Relaxed surfaces of DyAlO3 (Pnma)

Miller indices refer to the conventional cell with roughly a = 5.3 Å, b = 7.4 Å, c = 5.2 Å. A slab's termination, or an adsorbate's site, needn't be the most stable one. Unless it was free, the lattice is the bulk crystal's, which may come from another functional.

A (001) slab (16 Al, 16 Dy and 48 O atoms), relaxed in r2SCAN:
80
Lattice="9.0898 0 0 2.8649 8.6266 0 0 0 26.1271" pbc="T T F"
O 3.689 0.961 7.787
O 8.365 7.092 8.131
O 5.457 5.01 8.2
O 2.356 3.319 8.342
O 8.756 0.924 8.426
Dy 4.561 2.867 8.604
O 6.126 1.12 8.818
Al 7.48 8.494 8.835
Dy 1.828 1.113 8.908
Dy 7.497 5.355 9.12
Dy 10.276 7.808 9.058
Al 4.703 6.234 9.188
Al 7.653 2.014 9.346
O 8.803 3.454 9.435
Al 10.444 4.185 9.432
O 3.109 6.825 9.397
O 5.887 7.569 9.436
O 9.857 5.751 10.096
O 6.32 3.22 10.211
O 3.818 1.59 10.324
O 8.289 7.947 10.648
O 4.846 5.505 10.805
O 7.894 1.148 10.923
O 2.122 3.68 10.933
O 1.36 1.169 11.25
O 7.385 5.549 11.321
Dy 5.72 1.353 11.6
Al 5.896 4.331 11.734
Dy 2.817 5.666 11.686
Al 8.965 6.528 11.703
Al 2.952 2.245 11.799
Dy 6.087 7.422 11.771
Al 9.05 0.153 11.945
Dy 9.177 3.041 11.872
O 10.59 7.467 12.093
O 4.496 3.217 12.304
O 4.03 7.612 12.708
O 7.135 3.327 12.779
O 9.538 5.053 12.781
O 3.618 0.767 12.878
O 1.988 2.872 13.336
O 5.566 5.484 13.282
O 8.063 7.263 13.253
O 8.713 1.145 13.459
O 2.929 5.388 13.879
O 6.174 0.969 13.991
Al 7.44 2.297 14.235
Dy 7.574 5.232 14.169
Al 4.56 0.05 14.384
Dy 1.733 0.931 14.42
Al 10.457 4.393 14.358
Al 4.402 6.47 14.368
Dy 10.326 7.79 14.416
Dy 4.165 3.515 14.547
O 5.871 7.663 14.804
O 8.848 3.349 14.885
O 9.63 5.836 15.185
O 3.328 7.68 15.245
O 6.293 3.23 15.285
O 3.87 1.458 15.474
O 2.235 3.75 15.834
O 4.778 5.37 15.925
O 8.301 7.892 16.015
O 7.783 0.379 16.578
O 1.475 1.085 16.711
O 7.231 5.6 16.731
Al 8.862 6.321 16.686
Al 6.09 4.159 16.817
Al 3.135 8.386 16.876
Dy 5.844 1.339 17.033
Dy 5.936 7.495 17.013
Dy 9.343 3.274 17.232
Al 3.052 2.018 17.351
O 4.548 3.271 17.357
Dy 2.991 5.013 17.535
O 7.191 3.057 17.739
O 9.879 5.479 17.781
O 3.857 7.166 17.886
O 3.948 0.604 18.002
O 2.102 3.108 18.372

A (001) slab with Dy2O4 beyond the crystal's formula (16 Al, 18 Dy and 52 O atoms), relaxed in r2SCAN:
86
Lattice="7.3711 0 0 0 10.638 0 0 0 28.1358" pbc="T T F"
Dy 1.843 7.621 8.097
O 0.382 9.052 8.721
O 3.303 9.052 8.721
O 0.332 6.323 9.124
O 3.353 6.323 9.124
O 3.747 1.05 9.275
O 7.31 1.05 9.275
Dy 5.528 10.259 9.511
O 5.528 2.994 9.794
O 5.528 7.889 9.795
Dy 1.843 10.484 9.879
Dy 5.528 5.618 10.215
Al 3.712 7.963 10.199
Al 7.345 7.963 10.199
Al 3.782 2.51 10.288
Al 7.275 2.51 10.288
O 1.843 2.84 10.3
Dy 1.843 5.117 10.291
O 1.843 8.021 10.594
O 3.912 4.259 11.167
O 7.145 4.259 11.167
O 4.08 9.553 11.232
O 6.976 9.553 11.232
O 4.034 6.864 11.706
O 7.023 6.864 11.706
O 3.91 1.696 11.871
O 7.147 1.696 11.871
O 1.843 0.116 12.236
O 1.843 5.496 12.412
Al 3.71 0.041 12.707
Al 7.347 0.041 12.707
Dy 5.528 8.349 12.66
Dy 5.528 2.905 12.803
Al 3.687 5.339 12.794
Al 7.37 5.339 12.794
Dy 1.843 7.772 12.847
Dy 1.843 2.362 12.856
O 5.528 5.158 13.156
O 5.528 10.609 13.24
O 0.359 3.79 13.844
O 3.326 3.79 13.844
O 0.3 9.121 13.804
O 3.386 9.121 13.804
O 0.356 1.133 14.34
O 3.329 1.133 14.34
O 0.303 6.459 14.285
O 3.382 6.459 14.285
O 5.528 7.856 14.926
O 5.528 2.591 14.951
Dy 1.843 5.038 15.304
Al 3.711 8.016 15.312
Al 7.345 8.016 15.312
Dy 1.843 10.419 15.294
Dy 5.528 5.611 15.361
Dy 5.528 0.337 15.457
Al 3.692 2.69 15.463
Al 7.365 2.69 15.463
O 1.843 8.126 15.665
O 1.843 2.807 15.954
O 3.926 4.36 16.278
O 7.13 4.36 16.278
O 4.02 9.516 16.42
O 7.036 9.516 16.42
O 4.069 1.559 16.921
O 6.988 1.559 16.921
O 3.929 6.918 16.934
O 7.128 6.918 16.934
O 1.843 0.005 17.553
O 1.843 5.523 17.834
Dy 1.843 7.791 17.802
Al 3.791 5.173 17.861
Al 7.265 5.173 17.861
Dy 5.528 8.252 17.945
Al 3.714 10.606 17.938
Al 7.343 10.606 17.938
Dy 1.843 2.493 18.287
O 5.528 10.527 18.341
O 5.528 5.687 18.37
Dy 5.528 2.262 18.626
O 3.742 3.7 18.86
O 7.315 3.7 18.86
O 0.326 8.953 19.005
O 3.359 8.953 19.005
O 0.381 1.046 19.427
O 3.305 1.046 19.427
Dy 1.843 10.247 20.037

A (001) slab with Dy2O4 beyond the crystal's formula (16 Al, 18 Dy and 52 O atoms, net moment 2 μB), relaxed in r2SCAN:
86
Lattice="7.3711 0 0 0 10.638 0 0 0 28.1358" pbc="T T F"
Dy 1.843 7.639 8.09
O 0.386 9.063 8.724
O 3.299 9.063 8.724
O 0.331 6.331 9.118
O 3.355 6.331 9.118
O 3.746 1.068 9.268
O 7.31 1.068 9.268
Dy 5.528 10.277 9.516
O 5.528 2.918 9.794
O 5.528 7.906 9.789
Dy 1.843 10.491 9.875
Dy 5.528 5.675 10.19
Al 3.709 7.98 10.197
Al 7.348 7.98 10.197
Al 3.737 2.496 10.309
Al 7.32 2.496 10.309
O 1.843 2.84 10.328
Dy 1.843 5.132 10.277
O 1.843 8.017 10.597
O 3.948 4.247 11.121
O 7.109 4.247 11.121
O 4.08 9.55 11.242
O 6.977 9.55 11.242
O 4.037 6.86 11.699
O 7.02 6.86 11.699
O 3.904 1.689 11.884
O 7.153 1.689 11.884
O 1.843 0.1 12.248
O 1.843 5.491 12.4
Al 3.71 0.033 12.713
Al 7.346 0.033 12.713
Dy 5.528 8.344 12.663
Dy 5.528 2.901 12.801
Al 3.694 5.335 12.777
Al 7.363 5.335 12.777
Dy 1.843 7.776 12.843
Dy 1.843 2.338 12.882
O 5.528 5.155 13.148
O 5.528 10.599 13.249
O 0.356 3.786 13.818
O 3.33 3.786 13.818
O 0.303 9.112 13.818
O 3.383 9.112 13.818
O 0.354 1.122 14.35
O 3.332 1.122 14.35
O 0.3 6.456 14.284
O 3.386 6.456 14.284
O 5.528 2.592 14.948
O 5.528 7.844 14.936
Dy 1.843 5.022 15.254
Al 3.715 8.007 15.321
Al 7.341 8.007 15.321
Dy 1.843 10.406 15.296
Dy 5.528 5.596 15.351
Dy 5.528 0.339 15.463
Al 3.691 2.683 15.462
Al 7.366 2.683 15.462
O 1.843 8.106 15.692
O 1.843 2.801 15.935
O 3.914 4.359 16.255
O 7.143 4.359 16.255
O 4.025 9.508 16.433
O 7.031 9.508 16.433
O 4.069 1.565 16.921
O 6.988 1.565 16.921
O 3.966 6.899 16.984
O 7.091 6.899 16.984
O 1.843 0.007 17.55
Al 3.737 5.157 17.83
Al 7.32 5.157 17.83
O 1.843 5.52 17.807
Dy 1.843 7.808 17.826
Al 3.709 10.63 17.944
Al 7.347 10.63 17.944
Dy 5.528 8.322 17.954
Dy 1.843 2.503 18.289
O 5.528 10.551 18.348
O 5.528 5.595 18.354
Dy 5.528 2.289 18.628
O 3.744 3.728 18.872
O 7.313 3.728 18.872
O 0.325 8.968 19.015
O 3.361 8.968 19.015
O 0.387 1.065 19.428
O 3.298 1.065 19.428
Dy 1.843 10.272 20.049

A (001) slab with O4 beyond the crystal's formula (16 Al, 16 Dy and 52 O atoms), relaxed in r2SCAN:
84
Lattice="9.0898 0 0 2.8649 8.6266 0 0 0 27.3932" pbc="T T F"
O 3.323 2.301 8.139
O 3.366 0.872 8.322
O 2.034 2.755 8.745
O 8.321 7.328 8.844
O 8.624 0.906 8.941
O 5.616 5.134 8.936
O 3.05 5.202 9.422
O 6.043 1.277 9.502
Al 4.586 0.095 9.683
Dy 7.578 5.505 9.732
Dy 1.534 0.762 9.763
Dy 4.555 3.394 9.824
Dy 10.234 7.897 9.792
Al 7.655 2.107 9.894
O 8.959 3.504 9.941
Al 1.583 4.297 9.926
Al 4.507 6.238 9.89
O 5.853 7.577 10.08
O 9.929 5.792 10.805
O 3.306 7.514 10.75
O 3.87 1.424 10.905
O 6.517 3.293 10.919
O 7.974 1.143 11.445
O 2.3 3.592 11.408
O 4.843 5.393 11.45
O 8.343 7.97 11.364
O 1.43 1.177 11.956
O 7.441 5.577 11.96
Dy 5.876 1.342 12.307
Dy 2.793 5.638 12.345
Al 0.038 0.015 12.433
Al 3.006 2.159 12.4
Dy 9.212 3.041 12.44
Al 6.047 4.357 12.428
Al 9.009 6.514 12.395
Dy 6.125 7.407 12.407
O 4.593 3.159 12.832
O 10.586 7.465 12.826
O 9.635 5.032 13.441
O 4.097 7.563 13.41
O 3.664 0.738 13.486
O 7.22 3.301 13.477
O 2.073 2.867 13.908
O 5.677 5.46 13.92
O 8.754 1.097 13.974
O 8.112 7.215 13.957
O 6.155 1.017 14.57
O 3.045 5.294 14.564
Dy 7.663 5.213 14.946
Al 4.584 0.05 15.005
Dy 1.694 0.922 14.998
Al 7.564 2.183 14.977
Al 1.455 4.31 14.992
Al 4.501 6.503 14.951
Dy 4.337 3.479 15.075
Dy 10.31 7.816 15.066
O 8.968 3.341 15.442
O 5.882 7.727 15.435
O 3.294 7.56 15.915
O 6.417 3.295 15.973
O 9.831 5.752 15.968
O 3.92 1.499 16.051
O 2.317 3.577 16.488
O 4.967 5.445 16.47
O 7.975 1.045 16.638
O 8.373 7.951 16.595
O 1.429 1.104 17.316
Al 6.101 4.265 17.508
O 7.408 5.661 17.456
Al 9.122 6.447 17.463
Al 2.96 8.387 17.494
Dy 5.811 1.431 17.619
Dy 9.068 2.919 17.634
Dy 3.013 5.536 17.563
Al 3.033 2.252 17.714
Dy 6.032 7.66 17.663
O 4.485 3.443 17.912
O 10.594 7.353 17.947
O 4.066 7.284 18.445
O 7.071 3.062 18.465
O 3.899 0.859 18.562
O 9.572 4.913 18.643
O 1.809 3.028 19.073
O 1.772 4.458 19.251

A (001) slab with Dy2O2 beyond the crystal's formula (18 Al, 20 Dy and 56 O atoms, net moment 2 μB), relaxed in r2SCAN:
94
Lattice="7.3711 0 0 0 10.638 0 0 0 27.8206" pbc="T T F"
O 3.733 1.841 7.648
O 7.243 7.32 7.739
O 7.202 2.286 7.954
Dy 1.885 3.016 8.208
O 1.503 5.173 8.211
O 1.67 0.402 8.339
Al 3.427 0.315 8.558
Al 7.284 5.766 8.568
O 3.571 9.132 8.553
Dy 5.272 2.912 8.713
Dy 5.758 8.553 8.734
Al 0.04 0.718 8.769
Dy 1.881 7.7 8.847
O 5.731 0.103 8.858
O 5.748 5.049 8.906
O 3.289 3.601 9.85
O 0.38 9.068 9.839
O 3.525 0.866 10.32
O 0.303 6.417 10.269
O 3.334 6.619 10.251
O 0.197 1.101 10.492
O 5.499 7.924 10.822
O 5.531 2.587 10.915
Dy 1.947 4.994 11.082
Dy 5.474 5.522 11.102
Al 3.628 2.58 11.322
Al 0.013 7.998 11.332
Dy 1.78 10.468 11.321
Dy 5.547 0.3 11.371
Al 0.033 2.634 11.452
Al 3.718 7.901 11.49
O 1.901 8.219 11.695
O 1.844 2.693 11.859
O 4.011 4.244 12.338
O 7.025 4.261 12.284
O 4.049 9.514 12.36
O 7.032 9.535 12.439
O 7.07 6.924 12.811
O 4.021 1.528 12.86
O 4.05 6.882 12.902
O 7.013 1.567 12.961
O 1.858 5.487 13.371
O 1.827 0.097 13.507
Dy 5.496 3 13.769
Al 0.026 5.332 13.805
Al 3.673 5.336 13.87
Dy 1.789 7.711 13.937
Dy 5.582 8.246 13.884
Al 3.698 10.621 13.95
Al 7.345 10.625 14.016
Dy 1.875 2.319 14.052
O 5.544 5.222 14.314
O 5.513 10.47 14.45
O 0.358 3.752 14.86
O 3.322 9.075 14.919
O 3.351 3.791 14.96
O 0.301 9.033 15.01
O 0.339 6.422 15.381
O 0.346 1.058 15.537
O 3.36 1.075 15.482
O 3.323 6.443 15.46
O 5.527 2.626 15.961
O 5.47 7.738 16.126
Al 3.653 8.056 16.331
Al 7.339 2.685 16.369
Al 3.743 2.739 16.499
Dy 1.824 5.019 16.45
Dy 5.591 5.489 16.5
Al 7.358 7.959 16.489
Dy 5.424 0.325 16.738
Dy 1.897 10.435 16.718
O 1.84 2.732 16.906
O 1.872 8.033 16.999
O 7.174 4.218 17.328
O 3.846 4.453 17.501
O 4.038 9.338 17.569
O 7.069 9.541 17.552
O 4.082 1.718 17.971
O 6.992 6.889 17.981
O 1.623 0.27 18.915
O 1.64 5.216 18.962
Dy 5.49 8.257 18.973
Dy 2.099 2.407 19.107
Al 7.331 4.601 19.052
Dy 1.613 7.404 19.087
Al 3.945 5.004 19.263
O 3.8 6.825 19.267
Al 0.087 10.191 19.253
O 5.701 4.917 19.482
O 5.868 0.146 19.61
Dy 5.486 2.303 19.613
O 0.169 3.033 19.867
O 0.129 8.637 20.081
O 3.638 3.478 20.173

A (001) slab with Al2O2 beyond the crystal's formula (20 Al, 18 Dy and 56 O atoms, net moment 2 μB), relaxed in r2SCAN:
94
Lattice="9.0898 0 0 2.8649 8.6266 0 0 0 27.8206" pbc="T T F"
O 8.235 1.067 7.844
O 1.913 2.09 7.778
O 8.124 7.859 7.879
O 7.396 5.416 8.358
Dy 6.158 1.033 8.606
Dy 9.241 2.914 8.654
Al 6.126 4.182 8.808
Al 8.88 6.488 8.894
Dy 6.214 7.297 8.859
Al 3.121 2.235 8.95
O 4.684 3.03 9.037
Al 11.749 8.516 8.975
O 10.349 7.514 9.248
O 4.095 7.697 9.605
O 3.622 0.707 9.767
O 7.208 3.164 9.841
O 9.518 4.968 9.759
O 5.532 5.373 10.165
O 8.795 1.091 10.338
O 2.146 2.9 10.301
O 7.974 7.119 10.393
O 6.142 0.924 10.873
O 2.96 5.359 11.05
Al 10.522 4.367 11.246
Al 4.349 6.5 11.212
Al 4.547 0.026 11.343
Dy 7.633 5.069 11.273
Dy 1.677 0.905 11.366
Al 7.559 2.13 11.356
Dy 4.301 3.561 11.385
Dy 10.252 7.731 11.507
O 5.799 7.67 11.696
O 8.988 3.301 11.803
O 3.269 7.624 12.338
O 3.892 1.484 12.358
O 6.352 3.23 12.378
O 9.793 5.741 12.379
O 4.844 5.413 12.826
O 7.903 1.079 12.884
O 2.335 3.595 12.854
O 8.275 7.944 12.892
O 7.398 5.467 13.494
O 1.432 1.186 13.57
Dy 2.763 5.594 13.781
Al 0 0 13.91
Dy 5.879 1.333 13.901
Al 3.017 2.19 13.903
Al 5.977 4.313 13.91
Al 8.938 6.436 13.918
Dy 6.075 7.294 13.919
Dy 9.192 3.032 14.04
O 4.557 3.16 14.326
O 10.522 7.441 14.251
O 3.68 0.683 14.929
O 4.052 7.547 14.937
O 7.111 3.213 14.994
O 9.62 5.032 14.967
O 2.162 2.885 15.441
O 5.603 5.397 15.443
O 8.686 1.003 15.482
O 8.063 7.143 15.463
O 2.966 5.325 16.018
O 6.156 0.956 16.125
Dy 1.703 0.896 16.313
Dy 7.654 5.066 16.436
Dy 4.322 3.558 16.547
Al 4.395 6.497 16.465
Dy 10.278 7.721 16.454
Al 7.408 8.601 16.477
Al 7.606 2.126 16.609
Al 1.433 4.26 16.574
O 8.995 3.267 16.771
O 5.813 7.702 16.947
O 3.981 1.507 17.427
O 9.809 5.727 17.52
O 3.16 7.536 17.482
O 6.423 3.253 17.655
O 4.747 5.462 17.979
O 2.437 3.659 18.061
O 8.333 7.92 18.054
O 7.86 0.929 18.216
O 1.606 1.112 18.573
Al 0.206 0.11 18.846
O 7.271 5.597 18.784
Al 3.075 2.139 18.926
Al 8.834 6.391 18.87
Dy 5.741 1.329 18.962
Al 5.828 4.444 19.013
Dy 2.714 5.713 19.166
Dy 5.797 7.594 19.214
O 4.558 3.211 19.462
O 3.831 0.767 19.941
O 10.042 6.537 20.043
O 3.72 7.56 19.977
